Relaxed structures from a DFT study of BH3 adsorbed on hydroxylated monoclinic HfO2(-111), with 2.3 terminal OH and 2.3 bridging OH per nm²

They can include metastable forms and reference structures, such as a clean host or a free molecule. Learned potentials proposed many of the starting structures, and made any amorphous part.

A slab (BH15Hf36O78), relaxed in r2SCAN+rVV10 with the first 45 atoms held:
130
Lattice="11.8704 0 0 -4.9449 11.0328 0 0 0 28" pbc="T T F"
H 5.751 0.775 5.004
H 0.148 4.439 5
H 6.411 8.122 5.001
O 6.536 0.742 5.556
O 0.933 4.409 5.553
O 7.196 8.091 5.554
H 7.313 2.317 5.789
H 1.708 5.995 5.787
H -3.897 9.674 5.787
O 7.827 3.063 6.194
O 2.221 6.74 6.193
O -3.384 10.418 6.194
O 10.59 0.437 6.717
O 4.985 4.115 6.717
O -0.62 7.793 6.717
O 4.18 0.523 6.891
O -1.425 4.201 6.891
O 4.84 7.878 6.891
O 1.743 1.992 7.309
Hf 9.5 2.307 7.263
O 8.008 5.67 7.308
Hf 3.895 5.984 7.263
O 2.403 9.348 7.307
Hf -1.71 9.662 7.263
Hf 6.26 0.164 7.485
O 8.253 0.694 7.528
Hf 3.756 2.563 7.468
Hf 0.655 3.841 7.484
O 2.648 4.372 7.528
Hf -1.849 6.241 7.467
Hf 6.92 7.519 7.484
O -2.957 8.05 7.527
Hf 4.416 9.918 7.467
Hf 0.508 0.409 7.787
Hf 6.774 4.087 7.787
Hf 1.168 7.764 7.787
O 5.817 2.115 8.188
O 0.213 5.793 8.187
O 6.478 9.47 8.187
O -0.555 2.245 8.378
O 5.71 5.923 8.378
O 0.104 9.6 8.378
O 8.502 3.201 8.729
O 2.897 6.879 8.728
O -2.708 10.556 8.728
O 3.7 2.766 9.434
O -1.908 6.442 9.438
O 4.36 10.121 9.434
O 6.614 0.15 9.782
O 1.005 3.834 9.8
O 7.279 7.5 9.793
O 0.204 0.298 9.941
O 6.469 3.976 9.939
O 0.867 7.655 9.94
Hf 5.495 1.975 10.296
Hf -0.131 5.664 10.312
Hf 6.159 9.334 10.296
Hf 5.998 5.954 10.547
Hf 0.391 9.634 10.544
O 4.222 0.414 10.606
Hf -0.272 2.281 10.563
O -1.385 4.088 10.62
O 4.889 7.769 10.607
O 9.625 1.68 10.676
O 4.016 5.358 10.668
Hf 2.917 7.186 10.737
O -1.582 9.034 10.678
Hf -2.698 10.843 10.747
Hf 8.511 3.491 10.759
Hf 8.362 0.12 10.982
Hf 2.761 3.789 10.974
Hf -2.838 7.468 11.006
O 1.772 1.791 11.343
O 2.432 9.157 11.346
O 8.024 5.467 11.364
O 7.233 1.949 11.504
O 1.643 5.639 11.514
O -3.971 9.302 11.508
O 5.208 10.357 11.847
O 4.548 3.002 11.85
O -1.063 6.673 11.869
O -0.284 2.529 12.6
O 5.949 6.19 12.585
O 0.389 9.922 12.568
O 8.806 3.505 12.931
O 3.222 7.21 12.893
O -2.4 10.876 12.915
O 2.423 3.656 13.078
O -3.192 7.332 13.098
O 3.088 11.021 13.081
Hf 1.475 1.658 13.482
Hf 7.723 5.347 13.505
Hf 2.134 9.05 13.496
O 0.009 5.047 13.698
Hf 1.979 5.633 13.691
O 6.247 8.736 13.746
O 5.59 1.399 13.752
Hf 7.594 1.926 13.814
Hf 4.485 3.206 13.814
Hf -3.621 9.271 13.809
Hf 5.154 10.57 13.811
Hf -1.119 6.884 13.884
O 0.914 7.459 13.9
O 0.243 0.074 13.98
O 6.489 3.772 14.012
Hf 5.001 7.149 14.048
Hf -0.598 10.822 14.038
Hf -1.253 3.489 14.094
O 9.664 1.562 14.421
O -1.546 8.928 14.401
O -2.372 5.319 14.53
O 3.951 5.256 14.462
O 3.256 1.663 14.572
O 3.917 9.016 14.572
O 0.441 2.611 15.085
O 6.666 6.379 15.101
O 1.082 10.06 15.091
H 7.186 7.123 15.507
H 1.596 10.805 15.503
O 7.3 1.33 15.736
H 0.914 3.2 15.685
O 7.966 8.674 15.731
O 1.501 5.347 15.807
H -0.427 6.572 15.932
H 8.081 1.297 16.293
H -0.588 4.596 16.277
H -3.124 8.622 16.289
H 2.216 5.465 16.437
B 0.131 5.581 16.457
H 0.275 5.819 17.629
